Relaxed surfaces of PdSbO4 (Cmmm)

Miller indices refer to the conventional cell with roughly a = 6.5 Å, b = 6.8 Å, c = 3.2 Å. A slab's termination, or an adsorbate's site, needn't be the most stable one. Unless it was free, the lattice is the bulk crystal's, which may come from another functional.

A (010) slab (16 O, 4 Pd and 4 Sb atoms), relaxed in r2SCAN:
24
Lattice="3.2046 0 0 0 6.5008 0 0 0 26.8267" pbc="T T F"
O 0 0 7.18
Sb 1.602 0 8.333
O 1.602 1.991 8.32
Pd 0 3.25 8.343
O 1.602 4.509 8.32
O 0 0 9.694
O 0 3.25 10.59
Pd 0 0 11.707
O 1.602 1.27 11.746
O 1.602 5.231 11.746
Sb 1.602 3.25 11.795
O 0 3.25 13.1
O 0 0 13.725
Sb 1.602 0 15.031
O 1.602 1.981 15.08
Pd 0 3.25 15.118
O 1.602 4.52 15.08
O 0 0 16.236
O 0 3.25 17.132
Pd 0 0 18.486
O 1.602 1.259 18.509
Sb 1.602 3.25 18.494
O 1.602 5.242 18.509
O 0 3.25 19.646

A (311) slab (48 O, 12 Pd and 12 Sb atoms), relaxed in r2SCAN:
72
Lattice="7.4059 0 0 3.2458 10.8342 0 0 0 24.681" pbc="T T F"
Sb 6.086 10.268 7.165
O 2.128 3.444 7.346
O 3.349 6.842 7.412
O 4.532 9.129 7.36
Pd 2.407 5.261 7.583
O 1.714 0.821 7.899
O 4.177 1.68 8.442
O 5.986 7.035 8.507
O 5.293 4.191 8.822
Sb 4.244 7.866 8.802
Sb 2.403 2.284 8.918
Pd 7.752 7.733 8.914
O 6.997 9.658 8.866
O 6.649 0.47 9.009
Pd 5.951 2.34 8.966
O 8.45 5.79 8.957
O 9.69 8.507 9.318
O 7.919 3.001 9.47
O 2.802 3.903 10.148
O 4.467 9.365 10.218
O 3.958 6.532 10.374
Sb 9.972 10.11 10.476
O 2.371 1.158 10.613
Pd 4.663 4.626 10.609
Sb 8.337 4.59 10.567
Pd 6.286 10.071 10.73
O 7.018 8.216 10.848
O 5.361 2.784 10.921
O 6.511 5.355 11.064
O 8.114 10.786 11.167
O 8.79 6.203 11.731
O 7.166 0.799 11.851
O 9.899 8.838 12.066
O 8.32 3.408 12.18
Pd 3.257 6.937 12.248
Sb 6.952 6.941 12.307
Pd 1.62 1.515 12.44
Sb 5.331 1.511 12.381
O 3.963 5.044 12.507
O 5.629 10.448 12.622
O 5.117 7.653 12.837
O 3.492 2.249 12.957
O 7.414 8.5 13.521
O 5.771 3.097 13.624
O 5.265 0.236 13.84
O 6.921 5.668 13.767
Pd 9.242 9.216 13.958
Pd 7.62 3.826 14.079
Sb 3.945 3.861 14.121
O 2.506 7.294 14.074
Sb 5.556 9.176 14.212
O 0.919 1.919 14.314
O 2.075 4.549 14.54
O 3.656 9.921 14.47
O 4.363 5.451 15.218
O 5.838 10.779 15.369
O 3.832 2.662 15.731
Pd 6.332 6.112 15.722
O 5.634 7.982 15.678
Pd 4.53 0.719 15.774
Sb 2.474 6.168 15.77
O 8.532 9.628 15.821
Sb 0.632 0.586 15.885
O 6.99 4.26 15.866
O 6.297 1.417 16.18
O 8.105 6.772 16.246
O 3.162 7.631 16.788
Pd 2.469 3.191 17.104
O 1.527 1.61 17.275
O 2.749 5.008 17.342
O 3.591 10.157 17.328
Sb 9.443 9.018 17.522

A (201) slab (40 O, 10 Pd and 10 Sb atoms), relaxed in r2SCAN:
60
Lattice="6.6766 0 0 0 9.129 0 0 0 25.6901" pbc="T T F"
Sb 3.338 8.037 7.308
O 3.338 2.661 8.043
O 0 7.23 7.96
O 2.076 0.11 8.291
O 4.6 0.11 8.291
O 1.375 4.684 8.265
O 5.301 4.684 8.265
Pd 0 0.066 8.36
Pd 3.338 4.602 8.396
O 0 2.005 8.636
O 3.338 6.651 8.647
Sb 0 5.688 9.176
Sb 3.338 1.302 9.379
O 0 0.27 10.429
O 3.338 4.878 10.466
Pd 0 2.274 10.557
O 2.061 2.308 10.612
O 4.615 2.308 10.612
O 1.271 6.848 10.569
O 5.405 6.848 10.569
Pd 3.338 6.887 10.626
O 0 4.313 10.775
O 3.338 8.946 10.791
Sb 0 7.901 11.675
Sb 3.338 3.407 11.754
O 0 2.483 12.605
O 3.338 7.08 12.613
Pd 0 4.475 12.829
O 1.273 9.052 12.82
O 5.403 9.052 12.82
O 2.065 4.512 12.871
O 4.612 4.512 12.871
Pd 3.338 9.089 12.861
O 3.338 1.953 13.085
O 0 6.484 13.078
Sb 0 1.029 13.937
Sb 3.338 5.663 14.015
O 3.338 0.123 14.915
O 0 4.618 14.9
O 1.277 2.128 15.078
O 5.4 2.128 15.078
Pd 3.338 2.162 15.133
Pd 0 6.678 15.065
O 2.067 6.717 15.122
O 4.61 6.717 15.122
O 0 8.686 15.224
O 3.338 4.165 15.262
Sb 0 3.134 16.312
Sb 3.338 7.877 16.514
O 0 6.913 17.043
O 3.338 2.43 17.054
Pd 3.338 4.369 17.331
Pd 0 8.963 17.294
O 1.262 4.325 17.4
O 5.415 4.325 17.4
O 1.963 8.881 17.425
O 4.714 8.881 17.425
O 0 1.775 17.647
O 3.338 6.334 17.731
Sb 0 5.528 18.382

A (101) slab (32 O, 8 Pd and 8 Sb atoms), relaxed in r2SCAN:
48
Lattice="6.6766 0 0 0 7.2477 0 0 0 26.0781" pbc="T T F"
O 0 4.282 7.241
Sb 0 2.479 7.942
O 1.968 6.019 8.079
O 4.708 6.019 8.079
Pd 0 6.008 8.156
O 3.338 1.286 8.56
O 0 0.572 9.058
Sb 3.338 6.693 9.26
O 1.272 3.046 9.495
Pd 3.338 3.018 9.465
O 5.404 3.046 9.495
O 0 5.489 10.18
O 3.338 4.87 10.337
Pd 0 0.058 10.941
O 2.062 0.082 10.888
O 4.615 0.082 10.888
Sb 0 3.669 10.908
O 3.338 2.538 11.522
O 0 1.888 11.794
Sb 3.338 0.717 12.279
O 1.273 4.349 12.345
O 5.404 4.349 12.345
Pd 3.338 4.371 12.294
O 0 6.809 12.947
O 3.338 6.188 13.131
O 2.065 1.401 13.733
O 4.611 1.401 13.733
Pd 0 1.379 13.784
Sb 0 5.032 13.8
O 3.338 3.861 14.284
O 0 3.211 14.556
Pd 3.338 5.691 15.137
Sb 3.338 2.08 15.17
O 1.277 5.667 15.191
O 5.4 5.667 15.191
O 0 0.879 15.741
O 3.338 0.26 15.898
Pd 0 2.731 16.614
O 2.066 2.703 16.583
O 4.611 2.703 16.583
Sb 0 6.304 16.818
O 3.338 5.177 17.02
O 0 4.464 17.519
Pd 3.338 6.989 17.923
O 1.37 6.978 18
O 5.306 6.978 18
Sb 3.338 3.271 18.137
O 3.338 1.468 18.838

A (100) slab (16 O, 4 Pd and 4 Sb atoms), relaxed in r2SCAN:
24
Lattice="3.2046 0 0 0 6.6766 0 0 0 26.6015" pbc="T T F"
O 1.602 0 7.183
O 0 2.045 8.302
O 0 4.631 8.302
Pd 0 0 8.38
Sb 1.602 3.338 8.478
O 1.602 0 9.683
O 1.602 3.338 10.409
Sb 1.602 0 11.64
O 0 1.259 11.657
Pd 0 3.338 11.714
O 0 5.418 11.657
O 1.602 3.338 12.996
O 1.602 0 13.606
Pd 0 0 14.888
O 0 2.08 14.945
O 0 4.597 14.945
Sb 1.602 3.338 14.961
O 1.602 0 16.192
O 1.602 3.338 16.919
Sb 1.602 0 18.124
Pd 0 3.338 18.222
O 0 1.293 18.299
O 0 5.383 18.299
O 1.602 3.338 19.419

A (311) slab (48 O, 12 Pd and 12 Sb atoms), relaxed in r2SCAN:
72
Lattice="7.4059 0 0 3.2458 10.8342 0 0 0 24.0237" pbc="T T F"
O 4.405 1.657 7.32
O 6.028 7.074 7.32
Sb 2.565 2.248 7.621
Sb 4.188 7.665 7.621
O 5.424 4.198 7.671
O 7.046 9.615 7.671
Pd 6.108 2.379 7.798
Pd 7.731 7.796 7.798
O 6.931 0.544 7.873
O 8.554 5.962 7.873
O 7.966 3.13 8.235
O 9.589 8.547 8.235
O 2.889 3.878 8.888
O 4.512 9.296 8.888
O 2.328 1.048 9.21
O 3.951 6.465 9.21
Sb 8.411 4.692 9.306
Sb 10.034 10.109 9.306
Pd 4.71 4.603 9.431
Pd 6.333 10.02 9.431
O 5.471 2.789 9.754
O 7.094 8.206 9.754
O 6.54 5.373 9.962
O 8.163 10.79 9.962
O 7.187 0.791 10.682
O 8.81 6.208 10.682
O 8.38 3.461 10.979
O 10.003 8.878 10.979
Pd 1.628 1.535 11.129
Pd 3.251 6.952 11.129
Sb 5.354 1.494 11.197
Sb 6.977 6.911 11.197
O 3.97 5.054 11.294
O 5.593 10.471 11.294
O 3.494 2.249 11.609
O 5.117 7.666 11.609
O 5.771 3.096 12.415
O 7.394 8.513 12.415
O 5.295 0.291 12.73
O 6.918 5.708 12.73
Sb 3.911 3.85 12.827
Sb 5.534 9.267 12.827
Pd 7.637 3.809 12.895
Pd 9.26 9.226 12.895
O 0.885 1.883 13.045
O 2.508 7.3 13.045
O 2.078 4.554 13.342
O 3.701 9.971 13.342
O 4.348 5.389 14.062
O 5.971 10.806 14.062
O 3.794 2.555 14.27
O 5.417 7.972 14.27
Pd 4.555 0.741 14.593
Pd 6.178 6.158 14.593
Sb 0.854 0.652 14.718
Sb 2.477 6.069 14.718
O 6.937 4.296 14.814
O 8.56 9.713 14.814
O 6.376 1.466 15.135
O 7.999 6.883 15.135
O 1.299 2.214 15.788
O 2.922 7.631 15.788
Pd 3.157 2.965 16.225
O 2.334 4.8 16.151
Pd 4.78 8.382 16.225
O 3.957 10.217 16.151
O 3.841 1.146 16.353
Sb 6.7 3.097 16.403
O 5.464 6.563 16.353
Sb 8.323 8.514 16.403
O 4.86 3.688 16.703
O 6.483 9.105 16.703

A (201) slab (40 O, 10 Pd and 10 Sb atoms), relaxed in r2SCAN:
60
Lattice="6.6766 0 0 0 9.129 0 0 0 26.1675" pbc="T T F"
O 0 3.086 7.119
O 1.994 5.04 7.355
O 4.683 5.04 7.355
Pd 0 5.049 7.461
O 0 6.946 7.798
Sb 0 1.538 8.237
Sb 3.338 5.65 8.536
O 3.338 0.36 9.341
O 0 4.951 9.55
O 2.082 6.948 9.634
O 4.594 6.948 9.634
Pd 3.338 2.294 9.661
O 1.273 2.38 9.657
O 5.403 2.38 9.657
Pd 0 6.977 9.716
O 3.338 4.324 9.971
O 0 8.944 9.99
Sb 3.338 8.106 10.7
Sb 0 3.452 10.793
O 3.338 2.591 11.784
O 0 7.113 11.758
O 2.067 0.028 11.938
O 4.609 0.028 11.938
O 1.276 4.568 11.957
Pd 3.338 4.596 11.97
O 5.401 4.568 11.957
Pd 0 9.107 11.962
O 3.338 6.648 12.131
O 0 2.012 12.184
Sb 3.338 1.131 13.08
Sb 0 5.682 13.088
O 0 0.165 14.036
O 3.338 4.802 13.984
Pd 0 2.218 14.197
O 2.062 2.245 14.211
O 4.614 2.245 14.211
O 1.271 6.786 14.229
Pd 3.338 6.835 14.206
O 5.406 6.786 14.229
O 0 4.223 14.383
O 3.338 8.83 14.41
Sb 3.338 3.361 15.375
Sb 0 7.836 15.467
O 0 2.489 16.197
O 3.338 6.999 16.177
O 2.065 4.433 16.511
O 4.612 4.433 16.511
Pd 0 4.52 16.506
O 1.256 8.995 16.533
Pd 3.338 8.965 16.451
O 5.421 8.995 16.533
O 3.338 1.862 16.618
O 0 6.453 16.826
Sb 0 1.163 17.631
Sb 3.338 5.276 17.93
O 3.338 8.997 18.37
Pd 3.338 1.765 18.706
O 1.344 1.774 18.812
O 5.332 1.774 18.812
O 3.338 3.728 19.049

A (111) slab (32 O, 8 Pd and 8 Sb atoms), relaxed in r2SCAN:
48
Lattice="7.2477 0 0 1.4169 7.2691 0 0 0 23.8392" pbc="T T F"
O 2.922 0.633 7.182
O 4.716 2.913 7.152
O 7.254 4.268 7.182
O 1.801 6.548 7.152
Pd 2.912 2.496 7.921
Pd 7.245 6.13 7.921
Sb 6.421 2.758 8.039
Sb 3.506 6.393 8.039
O 0.99 2.113 8.616
O 5.322 5.747 8.616
O 5.782 0.833 8.746
O 2.866 4.467 8.746
O 3.319 1.763 9.88
O 5.82 3.122 9.893
O 7.651 5.397 9.88
O 2.904 6.756 9.893
Sb 5.112 1.326 10.571
Pd 1.46 1.402 10.591
Sb 2.197 4.96 10.571
Pd 5.792 5.037 10.591
O 6.891 0.991 11.366
O 1.447 3.276 11.404
O 3.976 4.626 11.366
O 5.779 6.911 11.404
O 4.465 1.945 12.435
O 1.55 5.579 12.435
O 1.936 0.595 12.473
O 6.269 4.229 12.473
Pd 0.12 0.184 13.248
Pd 4.452 3.819 13.248
Sb 3.715 0.261 13.268
Sb 0.8 3.895 13.268
O 7.341 2.099 13.947
O 4.425 5.734 13.947
O 2.594 3.458 13.959
O 6.926 7.093 13.959
O 3.046 0.753 15.093
O 7.378 4.388 15.093
O 4.923 3.108 15.223
O 2.007 6.742 15.223
Sb 6.739 2.463 15.8
Sb 3.823 6.097 15.8
Pd 3 2.725 15.918
Pd 7.332 6.359 15.918
O 5.906 0.953 16.657
O 1.196 2.307 16.687
O 2.991 4.587 16.657
O 5.529 5.942 16.687

A (310) slab (40 O, 10 Pd and 10 Sb atoms), relaxed in r2SCAN:
60
Lattice="3.2046 0 0 0 21.0584 0 0 0 29.0913" pbc="T T F"
O 1.602 0.517 7.148
Pd 0 0.366 8.296
O 0 18.767 8.667
O 1.602 14.249 9.311
Sb 1.602 17.805 9.415
O 1.602 0.165 9.553
O 0 16.51 9.716
Pd 0 14.649 10.441
O 0 2.062 10.977
O 0 12.729 11.052
O 1.602 18.467 11.233
O 1.602 7.946 11.305
Sb 1.602 0.948 11.359
Sb 1.602 11.556 11.587
O 0 10.265 11.717
O 1.602 15.09 11.656
O 0 20.758 11.833
Pd 0 8.363 12.43
Pd 0 18.873 12.483
O 0 6.45 13.067
O 0 16.934 13.105
O 1.602 1.506 13.258
O 1.602 12.059 13.452
Sb 1.602 15.719 13.513
Sb 1.602 5.246 13.558
O 0 3.956 13.673
O 1.602 8.826 13.66
O 1.602 19.245 13.713
O 0 14.544 13.901
Pd 0 1.993 14.416
Pd 0 12.548 14.677
O 0 21.055 15.192
O 1.602 5.715 15.432
O 0 10.585 15.42
O 1.602 16.354 15.379
Sb 1.602 9.295 15.535
O 1.602 2.482 15.641
Sb 1.602 19.88 15.579
O 1.602 13.035 15.835
O 0 8.091 16.025
O 0 18.665 15.986
Pd 0 16.727 16.609
Pd 0 6.178 16.663
O 0 14.842 17.259
O 0 4.276 17.376
O 1.602 20.509 17.436
Sb 1.602 2.984 17.506
Sb 1.602 13.593 17.734
O 1.602 6.595 17.788
O 1.602 17.132 17.858
O 0 1.812 18.04
O 0 12.479 18.116
Pd 0 20.95 18.651
O 0 19.09 19.376
O 1.602 14.379 19.539
Sb 1.602 17.794 19.676
O 1.602 0.292 19.781
O 0 16.832 20.425
Pd 0 14.18 20.797
O 1.602 14.03 21.946

A (210) slab (32 O, 8 Pd and 8 Sb atoms), relaxed in r2SCAN:
48
Lattice="3.2046 0 0 0 14.8516 0 0 0 29.7421" pbc="T T F"
O 1.602 0.41 7.028
Pd 0 0.405 8.186
O 0 12.671 8.911
O 1.602 0.366 9.459
Sb 1.602 11.814 9.779
O 1.602 8.269 10.16
O 0 10.569 10.241
O 0 2.43 10.628
Sb 1.602 1.375 11.149
Pd 0 8.826 11.22
O 1.602 12.703 11.498
O 0 0.197 11.779
O 0 7.018 12.094
O 1.602 9.434 12.361
Pd 0 13.272 12.681
Sb 1.602 5.912 12.766
O 1.602 2.166 12.964
O 0 4.637 13.041
O 0 11.438 13.566
O 1.602 13.809 13.85
Pd 0 2.809 14.042
Sb 1.602 10.287 14.126
O 1.602 6.648 14.551
O 0 9.168 14.661
O 0 0.947 15.081
O 1.602 3.466 15.192
Sb 1.602 14.68 15.617
Pd 0 7.305 15.701
O 1.602 11.158 15.893
O 0 13.529 16.177
O 0 5.476 16.703
O 1.602 7.949 16.779
Sb 1.602 4.201 16.977
Pd 0 11.694 17.062
O 1.602 0.681 17.382
O 0 3.096 17.65
O 0 9.918 17.964
O 1.602 12.263 18.245
Pd 0 1.288 18.523
Sb 1.602 8.739 18.593
O 0 7.684 19.115
O 0 14.396 19.502
O 1.602 1.844 19.584
Sb 1.602 13.151 19.964
O 1.602 9.748 20.284
O 0 12.294 20.832
Pd 0 9.706 21.556
O 1.602 9.698 22.714
